Relaxed structures from a DFT study of an O vacancy in amorphous In-Ga oxide (In:Ga = 1:1)

They can include metastable forms and reference structures, such as a clean host or a free molecule. Learned potentials proposed many of the starting structures, and made any amorphous part.

A periodic cell (Ga36In36O107, charge +2), relaxed in HSE06:
179
Lattice="13.3057 0 0 0 13.3057 0 0 0 13.3057" pbc="T T T"
In 11.038 12.986 0.014
O 2.37 2.617 0.065
In 8.718 6.219 0.089
O 11.495 10.901 0.066
O 10.177 7.701 0.336
O 2.297 6.043 0.469
In 0.495 1.59 0.613
O 5.242 2.594 0.565
O 8.03 4.195 0.701
In 5.921 8.257 0.745
O 6.586 6.224 0.801
Ga 11.85 4.112 0.866
O 5.935 10.345 0.876
Ga 7.861 0.012 1.144
Ga 9.185 2.822 1.127
O 12.696 5.685 1.276
Ga 2.154 11.078 1.337
O 9.432 12.469 1.324
In 2.782 7.796 1.441
Ga 3.584 2.773 1.466
O 12.04 0.656 1.552
In 12.782 9.738 1.567
O 1.657 9.365 1.813
O 9.319 9.636 1.83
O 8.012 1.671 1.875
O 0.436 11.509 1.921
O 0.027 3.231 1.964
O 10.564 3.583 2.019
In 1.215 5.009 1.98
O 6.339 12.993 2.073
O 1.228 0.759 2.429
O 9.185 6.291 2.398
O 4.558 7.947 2.421
O 3.435 11.82 2.442
Ga 9.905 8.003 2.507
O 2.952 4.079 2.585
In 7.169 5.256 2.603
O 11.799 8.207 2.601
Ga 9.714 11.229 2.645
O 3.98 1.433 2.658
In 6.054 1.786 2.693
Ga 12.741 12.744 2.742
In 5.53 11.202 2.805
O 5.631 3.875 3.051
Ga 2.8 0.121 3.186
O 1.176 6.689 3.333
O 11.396 11.415 3.354
O 6.346 9.364 3.643
In 13.108 2.074 3.724
O 8.316 3.881 3.728
In 10.182 4.733 3.805
Ga 12.703 7.168 3.829
O 8.333 11.355 3.857
Ga 4.14 4.346 4.016
Ga 5.233 7.783 4.094
O 12.029 5.516 4.197
O 6.67 6.609 4.203
O 9.399 8.517 4.31
O 12.67 0.144 4.428
O 3.885 6.13 4.503
Ga 7.919 9.648 4.517
O 6.804 1.526 4.622
O 5.724 12.13 4.737
O 11.437 2.973 4.837
Ga 2.192 6.617 4.928
In 7.706 13.028 4.917
O 2.537 0.123 4.979
O 1.02 3.131 4.985
O 9.989 0.079 5.23
Ga 7.591 3.056 5.196
Ga 11.367 12.082 5.206
O 12.311 8.12 5.39
O 3.92 3.341 5.534
O 9.148 5.624 5.619
O 1.886 8.317 5.569
Ga 10.614 8.78 5.735
Ga 10.495 1.726 5.818
In 12.919 4.42 5.834
Ga 7.34 5.913 5.754
O 4.825 8.47 5.808
O 10.268 10.599 5.885
O 6.525 4.284 6.042
In 2.424 1.976 6.122
O 1.092 5.895 6.221
O 2.996 10.924 6.32
O 8.905 2.552 6.367
O 7.58 9.693 6.376
In 4.537 12.28 6.35
Ga 3.213 9.151 6.484
O 12.617 11.737 6.557
In 1.371 12.386 6.603
O 7.807 12.848 6.93
In 0.384 7.761 7.043
Ga 6.297 8.553 6.998
O 0.775 1.05 7.096
O 11.642 5.448 7.194
Ga 9.921 6.033 7.206
O 9.967 7.88 7.246
In 4.832 4.094 7.277
O 6.861 6.817 7.294
O 3.262 0.225 7.376
In 8.869 11.105 7.39
O 11.143 1.93 7.579
O 0.185 3.762 7.922
O 3.695 5.672 8.027
Ga 12.921 1.98 8.1
O 3.162 2.905 8.12
O 2.535 8.565 8.192
O 12.483 8.943 8.231
Ga 12.449 10.823 8.213
O 5.548 11.797 8.188
In 9.367 2.77 8.382
O 5.203 8.972 8.396
O 1.007 11.208 8.369
In 1.993 4.616 8.588
O 9.114 4.94 8.567
O 10.55 10.723 8.646
Ga 6.956 13.084 8.561
O 6.208 4.098 8.915
Ga 12.332 5.365 8.883
O 0.639 6.344 8.935
O 5.558 1.008 9.017
In 3.439 1.065 9.225
In 4.136 7.315 9.18
In 10.465 8.445 9.24
O 7.989 1.433 9.303
In 7.345 5.949 9.327
Ga 1.933 9.964 9.28
O 8.098 11.79 9.297
Ga 5.159 10.519 9.401
Ga 6.398 2.482 9.682
O 8.379 7.899 9.709
O 12.92 1.325 9.804
O 11.096 6.511 9.791
O 3.436 10.66 10.13
O 12.122 4.103 10.236
O 12.605 11.638 10.311
O 5.838 7.006 10.366
O 9.857 2.868 10.457
Ga 1.04 7.273 10.537
O 0.9 9.081 10.544
In 9.802 11.485 10.471
O 2.165 13.194 10.538
Ga 0.314 13.137 10.65
O 1.791 3.99 10.719
O 2.814 6.814 10.719
In 10.052 4.968 10.791
O 6.151 9.992 10.845
Ga 7.057 8.362 10.902
O 4.08 2.047 10.999
O 10.678 9.503 11.082
O 10.307 0.034 11.284
In 11.596 1.997 11.285
In 8.621 1.354 11.442
O 8.029 5.381 11.43
O 6.789 2.576 11.502
Ga 0.166 4.416 11.452
Ga 3.118 11.894 11.528
O 0.115 6.217 11.709
In 12.661 10.087 11.679
Ga 3.127 3.353 11.812
O 4.812 12.498 11.94
O 8.575 11.095 12.141
O 4.371 4.722 12.17
O 12.941 0.496 12.302
In 5.377 1.13 12.397
Ga 3.525 6.356 12.365
In 6.531 11.291 12.436
O 7.27 0.134 12.662
O 12.747 3.236 12.698
In 6.392 4.354 12.701
O 7.633 8.297 12.67
O 10.679 5.174 12.799
O 2.049 11.378 12.857
O 9.962 1.863 13.036
O 4.132 7.92 13.043
In 9.561 9.568 13.016
In 12.015 6.915 13.105
O 13.046 8.671 13.113

A periodic cell (Ga36In36O107, charge +2), relaxed in r2SCAN:
179
Lattice="13.3057 0 0 0 13.3057 0 0 0 13.3057" pbc="T T T"
In 11.003 12.935 0.013
In 8.748 6.235 0.069
O 11.547 10.856 0.063
O 2.408 6.142 0.261
O 10.255 7.711 0.294
In 0.572 1.6 0.523
O 5.308 2.62 0.528
O 8.073 4.201 0.658
Ga 11.893 4.13 0.751
O 6.662 6.298 0.84
O 5.991 10.458 0.833
In 6.058 8.348 0.864
Ga 9.22 2.799 1.02
O 12.713 5.737 1.157
In 2.884 7.896 1.231
Ga 7.905 0.038 1.304
Ga 2.198 11.166 1.31
Ga 3.637 2.826 1.402
O 9.475 12.468 1.429
O 12.071 0.715 1.506
In 12.846 9.725 1.511
O 1.729 9.419 1.74
O 0.101 3.298 1.789
In 1.285 5.125 1.78
O 9.356 9.637 1.837
O 8.071 1.737 1.938
O 10.626 3.547 1.92
O 0.475 11.541 1.869
O 1.293 0.805 2.392
O 9.255 6.277 2.368
O 4.556 7.994 2.393
O 2.973 4.164 2.474
Ga 9.962 7.997 2.476
O 3.452 11.909 2.457
O 6.571 13.012 2.521
O 4.047 1.497 2.627
In 7.217 5.339 2.627
O 11.842 8.229 2.604
In 6.125 1.932 2.748
Ga 9.765 11.201 2.728
Ga 12.794 12.793 2.675
In 5.509 11.17 2.762
O 5.63 3.997 2.974
Ga 2.856 0.22 3.236
O 1.172 6.671 3.313
O 11.508 11.412 3.301
O 6.455 9.285 3.438
In 13.051 2.161 3.523
O 8.306 3.87 3.697
In 10.202 4.656 3.74
Ga 12.702 7.099 3.768
Ga 4.137 4.509 3.899
O 12.056 5.434 4.139
Ga 5.201 7.854 4.108
O 8.49 11.307 4.051
O 6.639 6.645 4.256
O 9.408 8.438 4.3
O 12.687 0.243 4.354
O 3.864 6.256 4.494
Ga 7.924 9.556 4.483
O 6.775 1.601 4.723
O 11.44 2.929 4.753
O 5.663 11.825 4.753
In 7.402 12.961 4.815
O 0.965 3.154 4.856
Ga 2.142 6.662 4.925
O 2.544 0.306 5.056
Ga 11.615 12.022 5.144
Ga 7.721 3.071 5.249
O 3.937 3.472 5.39
O 12.253 7.93 5.391
O 10.169 13.157 5.541
O 9.187 5.586 5.579
O 1.681 8.364 5.572
O 4.668 8.778 5.626
Ga 10.609 8.67 5.72
Ga 10.684 1.582 5.786
In 12.885 4.404 5.837
Ga 7.383 6.016 5.796
O 10.616 10.48 5.848
In 2.384 2.202 5.999
O 6.676 4.319 6.113
O 9.13 2.519 6.269
O 1.138 5.859 6.267
O 7.478 9.708 6.29
Ga 3.051 9.199 6.394
In 5.49 10.686 6.431
O 12.909 11.81 6.443
O 3.305 10.991 6.467
In 1.65 12.286 6.508
O 7.701 12.748 6.908
In 0.235 7.79 7.065
In 9.319 11.482 7.09
In 4.884 4.145 7.154
Ga 9.904 5.952 7.195
O 9.818 7.821 7.227
O 11.704 5.56 7.262
O 7.103 6.847 7.412
O 11.413 1.866 7.507
O 1.487 0.895 7.599
O 0.412 3.563 7.662
O 3.744 5.774 7.813
O 3.225 2.977 7.931
Ga 7.558 8.67 7.922
Ga 13.171 1.867 8.12
O 2.707 8.585 8.164
O 12.283 9.124 8.171
Ga 12.547 11.04 8.214
O 1.158 11.087 8.227
In 9.509 2.694 8.295
In 1.985 4.779 8.31
O 5.626 11.739 8.283
O 5.633 9.018 8.363
O 10.842 11.788 8.531
Ga 6.845 13.205 8.521
O 9.189 4.861 8.592
O 8.777 10.06 8.626
O 5.318 1.085 8.771
O 7.798 1.684 8.873
O 0.613 6.465 8.874
O 5.997 4.181 8.971
Ga 12.225 5.679 9.019
In 4.321 7.385 8.963
In 3.24 1.246 9.16
In 10.357 8.553 9.185
Ga 2.027 9.931 9.283
In 7.289 5.802 9.357
Ga 5.267 10.463 9.503
Ga 6.258 2.494 9.561
O 8.185 7.796 9.641
O 13.075 1.369 9.865
O 12.097 4.151 10.027
O 10.974 6.659 9.957
O 7.755 12.691 10.103
O 3.521 10.581 10.174
In 9.587 11.484 10.248
O 12.937 11.588 10.253
O 9.854 2.686 10.385
O 1.828 3.975 10.525
O 5.753 6.935 10.458
Ga 1.188 7.243 10.546
O 0.943 9.033 10.483
O 2.281 13.197 10.471
O 2.957 6.82 10.568
In 10.02 4.815 10.749
Ga 0.441 13.142 10.69
O 4.097 2.132 10.911
O 10.697 9.632 10.949
O 6.241 9.948 10.943
Ga 6.976 8.254 11.008
In 8.535 1.062 11.265
In 11.548 1.816 11.276
Ga 0.176 4.302 11.251
O 10.417 13.231 11.255
O 6.808 2.458 11.372
O 8.015 5.315 11.393
Ga 3.206 11.893 11.486
O 0.157 6.122 11.567
In 12.693 10.091 11.609
Ga 3.156 3.462 11.714
O 4.877 12.521 11.863
O 4.466 4.741 12.117
Ga 3.79 6.459 12.184
O 8.697 11.16 12.162
O 13.017 0.413 12.317
In 5.367 1.152 12.336
In 6.658 11.409 12.372
O 12.731 3.194 12.545
In 6.455 4.252 12.652
O 10.683 5.14 12.725
O 7.747 8.265 12.68
O 2.11 11.469 12.828
O 7.215 0.153 12.895
In 12.033 6.9 12.903
O 4.343 8.009 12.947
O 9.892 1.747 12.958
O 13.111 8.643 13.027
In 9.652 9.601 12.992
O 2.429 2.681 13.284

A periodic cell (Ga36In36O107, charge +2), relaxed in HSE06:
179
Lattice="13.3057 0 0 0 13.3057 0 0 0 13.3057" pbc="T T T"
In 11.011 12.912 0.017
In 8.725 6.242 0.07
O 11.548 10.846 0.053
O 2.42 6.137 0.294
O 10.233 7.704 0.277
In 0.568 1.596 0.533
O 5.294 2.604 0.494
O 8.037 4.217 0.628
Ga 11.886 4.113 0.752
O 6.715 6.366 0.917
In 6.065 8.361 0.875
O 5.995 10.458 0.851
Ga 9.192 2.821 1
O 12.723 5.708 1.135
In 2.914 7.886 1.244
Ga 7.897 0.048 1.3
Ga 2.194 11.169 1.321
Ga 3.643 2.819 1.399
O 9.462 12.471 1.416
O 12.081 0.674 1.48
In 12.859 9.701 1.478
O 1.734 9.405 1.661
O 0.089 3.28 1.805
In 1.282 5.112 1.787
O 9.369 9.641 1.827
O 8.036 1.756 1.903
O 10.595 3.56 1.901
O 0.475 11.495 1.924
O 1.303 0.801 2.384
O 9.274 6.278 2.388
O 4.558 8.033 2.409
O 2.968 4.148 2.478
Ga 9.96 8.003 2.478
O 3.45 11.899 2.475
O 6.576 13.013 2.526
O 4.059 1.493 2.622
O 11.846 8.223 2.585
In 7.214 5.353 2.653
Ga 9.752 11.208 2.72
Ga 12.78 12.772 2.672
In 6.125 1.936 2.762
In 5.509 11.18 2.772
O 5.626 3.996 2.971
Ga 2.863 0.219 3.238
O 1.153 6.659 3.315
O 11.479 11.436 3.313
In 13.098 2.145 3.547
O 6.45 9.308 3.461
O 8.306 3.887 3.701
In 10.202 4.66 3.73
Ga 12.687 7.097 3.766
Ga 4.131 4.506 3.901
Ga 5.205 7.872 4.119
O 8.486 11.321 4.051
O 12.039 5.438 4.154
O 12.7 0.239 4.337
O 6.624 6.646 4.277
O 9.408 8.466 4.296
O 3.842 6.253 4.48
Ga 7.922 9.574 4.497
O 6.811 1.602 4.712
O 11.471 2.924 4.741
O 5.656 11.829 4.759
In 7.386 12.954 4.821
O 0.975 3.144 4.889
Ga 2.128 6.666 4.923
O 2.546 0.314 5.057
Ga 11.623 12.028 5.146
Ga 7.733 3.081 5.257
O 3.939 3.481 5.402
O 12.244 7.941 5.377
O 9.177 5.583 5.588
O 1.678 8.357 5.6
O 4.649 8.786 5.63
O 10.206 13.171 5.576
Ga 10.604 8.68 5.72
Ga 10.704 1.599 5.786
In 12.889 4.403 5.837
Ga 7.38 6.014 5.807
O 10.616 10.488 5.861
In 2.403 2.197 6.01
O 6.665 4.318 6.112
O 9.159 2.549 6.256
O 1.117 5.867 6.256
O 7.446 9.695 6.291
Ga 3.042 9.204 6.413
In 5.48 10.685 6.426
O 12.928 11.797 6.428
O 3.299 10.995 6.468
In 1.654 12.291 6.513
O 7.721 12.734 6.893
In 0.209 7.772 7.049
In 9.353 11.508 7.108
In 4.878 4.158 7.161
Ga 9.907 5.947 7.196
O 9.839 7.813 7.221
O 11.704 5.546 7.261
O 7.115 6.847 7.419
O 11.425 1.888 7.505
O 1.49 0.901 7.594
O 0.419 3.571 7.674
O 3.233 2.967 7.938
O 3.731 5.759 7.852
Ga 7.542 8.681 7.927
Ga 13.179 1.874 8.124
O 2.734 8.601 8.186
O 12.288 9.11 8.163
Ga 12.558 11.024 8.196
O 1.159 11.077 8.22
In 9.524 2.697 8.286
In 1.982 4.765 8.336
O 5.652 11.731 8.274
O 5.626 9.013 8.38
O 10.866 11.777 8.547
Ga 6.866 13.21 8.5
O 9.191 4.855 8.594
O 8.793 10.063 8.607
O 5.325 1.069 8.803
O 7.789 1.707 8.765
O 0.61 6.457 8.874
O 6.005 4.183 8.964
Ga 12.22 5.678 9.017
In 4.31 7.383 8.982
In 3.259 1.253 9.174
In 10.347 8.549 9.174
Ga 2.022 9.936 9.293
In 7.292 5.812 9.351
Ga 6.296 2.492 9.516
Ga 5.256 10.469 9.497
O 8.175 7.812 9.634
O 13.058 1.359 9.859
O 10.954 6.651 9.931
O 12.088 4.161 10.036
O 7.827 12.74 10.059
O 3.514 10.604 10.174
In 9.595 11.48 10.248
O 12.974 11.579 10.268
O 9.857 2.665 10.373
O 5.758 6.94 10.438
Ga 1.179 7.239 10.545
O 0.942 9.028 10.483
O 2.286 13.203 10.457
O 1.822 3.989 10.551
O 2.95 6.831 10.593
In 10.014 4.807 10.744
Ga 0.447 13.148 10.692
O 4.07 2.118 10.939
O 10.686 9.632 10.931
O 6.227 9.962 10.939
Ga 6.965 8.268 10.996
In 8.556 1.047 11.293
In 11.549 1.805 11.28
O 6.816 2.425 11.335
Ga 0.161 4.309 11.261
O 10.429 13.216 11.289
O 8.004 5.301 11.378
Ga 3.21 11.912 11.489
O 0.139 6.129 11.566
In 12.668 10.075 11.584
Ga 3.148 3.457 11.734
O 4.89 12.514 11.863
O 4.473 4.736 12.122
O 8.676 11.129 12.136
Ga 3.781 6.446 12.201
O 13.032 0.439 12.31
In 5.374 1.139 12.312
In 6.649 11.388 12.394
O 12.714 3.195 12.547
In 6.46 4.199 12.596
O 10.663 5.143 12.714
O 7.731 8.27 12.663
O 7.214 0.134 12.886
O 9.869 1.762 12.949
In 12.012 6.882 12.913
O 2.136 11.54 12.857
O 4.361 7.98 12.968
O 13.062 8.633 12.998
In 9.646 9.594 12.985
O 2.414 2.694 13.301

A periodic cell (Ga36In36O107, charge +2), relaxed in r2SCAN:
179
Lattice="13.3057 0 0 0 13.3057 0 0 0 13.3057" pbc="T T T"
O 2.404 2.66 0.045
In 11.084 13.017 0.019
In 8.749 6.266 0.085
O 11.449 10.897 0.1
O 10.209 7.761 0.316
O 2.318 6.073 0.486
In 0.526 1.646 0.614
O 5.284 2.629 0.566
O 8.046 4.214 0.716
In 5.937 8.304 0.734
O 6.604 6.276 0.8
O 5.955 10.41 0.8
Ga 11.857 4.156 0.867
Ga 9.206 2.84 1.138
Ga 7.893 13.301 1.237
O 12.712 5.725 1.31
Ga 2.157 11.064 1.252
O 9.479 12.478 1.353
Ga 3.608 2.788 1.452
In 2.737 7.841 1.496
O 12.044 0.735 1.595
In 12.738 9.806 1.646
O 0.433 11.622 1.626
O 9.301 9.649 1.832
O 8.033 1.686 1.9
O 1.63 9.429 1.949
O 0.04 3.256 1.965
O 10.597 3.579 2.037
In 1.243 5.004 1.974
O 3.439 11.842 2.336
O 1.271 0.771 2.429
O 9.224 6.278 2.367
O 4.538 8.172 2.448
O 6.547 12.915 2.423
Ga 9.917 8.005 2.481
O 4.045 1.401 2.585
O 2.969 4.058 2.601
In 7.238 5.286 2.602
O 11.809 8.178 2.594
In 6.092 1.91 2.667
In 5.433 11.072 2.737
Ga 9.781 11.217 2.651
Ga 12.863 12.783 2.665
O 5.646 3.96 3.002
Ga 2.854 0.121 3.176
O 11.535 11.337 3.24
O 1.238 6.704 3.305
O 6.487 9.348 3.561
In 13.07 2.071 3.702
O 8.329 3.837 3.74
Ga 12.732 7.098 3.771
In 10.217 4.666 3.851
Ga 4.174 4.381 4.004
O 8.534 11.379 4.008
Ga 5.302 7.821 4.071
O 12.107 5.419 4.156
O 6.721 6.622 4.202
O 9.446 8.453 4.301
O 12.722 0.094 4.38
O 3.959 6.178 4.436
Ga 8.014 9.64 4.522
O 6.684 1.58 4.639
In 7.296 12.93 4.647
O 5.473 11.922 4.693
O 11.43 2.874 4.889
O 1.05 3.111 4.935
Ga 2.263 6.625 4.898
O 2.612 0.114 4.973
Ga 11.598 11.958 5.135
Ga 7.648 3.004 5.236
O 12.382 8 5.364
O 3.946 3.373 5.515
O 9.198 5.595 5.613
O 1.992 8.315 5.563
Ga 10.69 8.683 5.706
In 12.978 4.386 5.841
Ga 7.386 5.919 5.756
O 4.936 8.515 5.782
O 10.501 10.498 5.814
O 10.299 13.128 5.807
Ga 10.591 1.61 5.969
In 2.443 1.983 6.097
O 6.604 4.274 6.074
O 1.212 5.838 6.202
O 12.943 11.42 6.292
O 8.959 2.456 6.387
O 7.694 9.781 6.361
Ga 3.322 9.114 6.522
In 4.589 12.261 6.464
O 3.055 10.889 6.552
In 1.469 12.382 6.639
O 7.58 12.903 6.691
O 0.741 1.04 7.037
In 0.481 7.698 7.014
Ga 6.426 8.628 6.981
In 9.138 11.487 7.096
O 11.694 5.441 7.172
Ga 9.967 6.022 7.207
O 9.998 7.858 7.231
In 4.884 4.086 7.273
O 6.928 6.859 7.283
O 3.252 0.229 7.402
O 11.205 2.013 7.703
O 0.249 3.771 7.919
O 3.766 5.707 7.995
Ga 12.52 10.693 7.966
Ga 13 1.996 8.147
O 3.186 2.916 8.092
O 2.537 8.541 8.206
O 12.552 8.856 8.175
O 5.225 9.002 8.33
O 5.617 11.859 8.276
In 9.388 2.815 8.411
O 10.726 10.803 8.502
O 0.929 11.294 8.503
Ga 7.037 13.162 8.461
In 2.052 4.657 8.555
O 9.145 4.962 8.567
O 5.579 1.098 8.893
Ga 12.37 5.365 8.872
O 0.682 6.343 8.923
O 6.226 4.153 8.95
O 8.393 12.01 9.06
In 3.471 1.098 9.239
In 4.18 7.34 9.185
In 10.508 8.479 9.201
O 8.005 1.471 9.3
In 7.373 5.985 9.317
Ga 1.927 9.978 9.255
Ga 5.186 10.517 9.384
Ga 6.415 2.515 9.681
O 8.437 7.9 9.711
O 11.143 6.528 9.767
O 13.045 1.367 9.854
O 3.46 10.65 10.079
O 12.154 4.11 10.23
O 5.874 7.056 10.385
In 10.029 11.566 10.354
O 9.857 2.915 10.501
Ga 1.072 7.287 10.521
O 0.914 9.09 10.534
O 12.536 11.741 10.552
O 2.218 13.22 10.578
O 1.822 4.017 10.697
O 2.846 6.819 10.719
Ga 0.365 13.149 10.711
In 10.088 5.012 10.798
O 6.225 10.024 10.797
Ga 7.123 8.395 10.894
O 4.138 2.114 10.977
O 10.758 9.529 11.028
O 10.356 0.123 11.273
In 11.629 2.028 11.273
Ga 0.2 4.445 11.446
O 8.046 5.415 11.439
In 8.642 1.366 11.469
O 6.818 2.574 11.511
Ga 3.175 11.873 11.485
O 0.144 6.248 11.712
In 12.746 10.107 11.742
Ga 3.16 3.409 11.795
O 4.863 12.518 11.873
O 8.667 11.174 11.992
O 4.398 4.771 12.178
O 12.976 0.547 12.351
In 5.386 1.153 12.393
Ga 3.541 6.406 12.387
In 6.629 11.337 12.368
O 12.772 3.287 12.704
In 6.423 4.396 12.69
O 7.671 8.37 12.67
O 7.262 0.141 12.778
O 10.706 5.211 12.819
O 2.106 11.225 12.754
In 9.603 9.647 12.975
O 9.981 1.872 13.071
In 12.062 6.97 13.126
O 4.114 7.979 13.076
O 13.134 8.71 13.195

A periodic cell (Ga36In36O107, charge +2), relaxed in HSE06:
179
Lattice="13.3057 0 0 0 13.3057 0 0 0 13.3057" pbc="T T T"
In 11.083 12.996 0.003
O 2.397 2.653 0.056
In 8.75 6.264 0.088
O 11.463 10.893 0.092
O 10.205 7.758 0.293
O 2.343 6.07 0.49
In 0.516 1.645 0.623
O 5.27 2.6 0.561
O 8.04 4.223 0.709
In 5.954 8.302 0.721
O 6.622 6.28 0.8
O 5.966 10.404 0.809
Ga 11.86 4.152 0.872
Ga 9.199 2.85 1.121
Ga 7.892 0.013 1.222
O 12.725 5.715 1.288
Ga 2.16 11.072 1.272
O 9.47 12.481 1.337
Ga 3.602 2.77 1.458
In 2.792 7.834 1.466
O 12.043 0.705 1.555
In 12.761 9.775 1.61
O 0.442 11.568 1.747
O 9.315 9.656 1.821
O 8.015 1.704 1.873
O 1.657 9.397 1.868
O 0.041 3.256 1.976
O 10.582 3.594 2.024
In 1.249 5.011 1.965
O 1.263 0.772 2.419
O 9.214 6.299 2.362
O 4.574 8.125 2.432
O 3.439 11.838 2.364
O 6.555 12.927 2.414
Ga 9.914 8.019 2.486
O 4.043 1.401 2.605
O 2.961 4.05 2.597
In 7.228 5.294 2.6
O 11.809 8.186 2.587
Ga 9.761 11.23 2.646
In 6.087 1.912 2.666
In 5.447 11.103 2.736
Ga 12.818 12.78 2.671
O 5.641 3.96 3
Ga 2.84 0.123 3.184
O 1.212 6.692 3.307
O 11.492 11.379 3.266
O 6.459 9.38 3.591
In 13.107 2.078 3.719
O 8.325 3.866 3.744
In 10.212 4.665 3.845
Ga 12.717 7.101 3.775
Ga 4.164 4.379 4.001
O 8.512 11.39 4.001
Ga 5.304 7.83 4.076
O 12.079 5.432 4.168
O 6.71 6.62 4.204
O 9.436 8.481 4.297
O 12.686 0.132 4.368
O 3.931 6.172 4.434
Ga 7.998 9.659 4.534
O 6.727 1.587 4.616
O 5.461 11.971 4.691
In 7.292 12.938 4.659
O 11.441 2.879 4.877
Ga 2.241 6.631 4.889
O 2.551 0.136 4.97
O 1.043 3.108 4.976
Ga 11.582 11.978 5.141
Ga 7.657 3.018 5.237
O 12.359 8.01 5.358
O 3.942 3.378 5.521
O 9.191 5.599 5.618
O 1.977 8.316 5.571
Ga 10.672 8.695 5.71
In 12.969 4.393 5.845
Ga 7.381 5.916 5.755
O 4.922 8.504 5.792
O 10.491 10.509 5.834
O 10.294 13.144 5.824
Ga 10.601 1.624 5.959
In 2.453 1.979 6.109
O 6.597 4.274 6.072
O 1.166 5.865 6.179
O 12.935 11.458 6.293
O 8.973 2.473 6.384
O 7.682 9.775 6.368
Ga 3.307 9.113 6.521
O 3.059 10.891 6.523
In 4.611 12.226 6.484
In 1.481 12.384 6.639
O 7.574 12.892 6.697
In 0.459 7.703 6.998
Ga 6.418 8.622 6.987
O 0.786 1.036 7.088
In 9.15 11.506 7.107
O 11.681 5.405 7.19
Ga 9.966 6.011 7.208
O 10.012 7.846 7.235
In 4.876 4.095 7.269
O 6.928 6.857 7.28
O 3.298 0.228 7.384
O 11.221 2.026 7.687
O 0.266 3.77 7.925
O 3.749 5.685 8.019
Ga 12.519 10.698 7.95
O 3.203 2.908 8.103
Ga 13.009 1.999 8.153
O 2.555 8.548 8.211
O 12.545 8.859 8.159
O 5.228 8.991 8.343
O 5.624 11.836 8.286
In 9.413 2.815 8.405
O 10.736 10.822 8.509
O 0.938 11.265 8.475
Ga 7.038 13.151 8.468
In 2.055 4.628 8.597
O 9.139 4.952 8.567
O 6.225 4.144 8.936
Ga 12.376 5.369 8.88
O 0.689 6.334 8.927
O 5.602 1.065 8.953
O 8.405 12.023 9.057
In 3.491 1.087 9.227
In 4.178 7.329 9.177
In 10.501 8.465 9.2
O 8.023 1.49 9.292
In 7.377 5.979 9.311
Ga 1.93 9.973 9.263
Ga 5.179 10.501 9.398
Ga 6.436 2.515 9.672
O 8.436 7.891 9.708
O 11.131 6.519 9.764
O 13.023 1.366 9.857
O 3.457 10.655 10.095
O 12.164 4.119 10.237
O 5.88 7.048 10.359
In 10.015 11.563 10.353
O 9.882 2.911 10.491
Ga 1.079 7.278 10.521
O 0.913 9.079 10.53
O 12.569 11.744 10.564
O 2.225 13.218 10.551
O 1.831 4.023 10.725
O 2.855 6.824 10.722
Ga 0.374 13.165 10.719
In 10.09 5.004 10.801
O 6.229 10.02 10.801
Ga 7.122 8.387 10.887
O 4.125 2.089 10.988
O 10.747 9.536 11.007
O 10.349 0.108 11.287
In 11.633 2.026 11.286
O 8.054 5.411 11.438
In 8.652 1.374 11.458
O 6.823 2.575 11.504
Ga 0.201 4.446 11.456
Ga 3.178 11.892 11.493
O 0.145 6.248 11.712
In 12.724 10.094 11.71
Ga 3.168 3.387 11.811
O 4.871 12.513 11.891
O 8.661 11.147 11.988
O 4.411 4.753 12.182
O 12.982 0.567 12.347
In 5.401 1.148 12.377
Ga 3.555 6.387 12.377
In 6.629 11.327 12.374
O 12.768 3.29 12.71
In 6.436 4.392 12.681
O 7.666 8.366 12.661
O 7.271 0.138 12.759
O 10.703 5.214 12.812
O 2.111 11.307 12.788
In 9.608 9.643 12.973
O 9.97 1.888 13.053
In 12.052 6.955 13.119
O 4.147 7.953 13.061
O 13.095 8.702 13.158
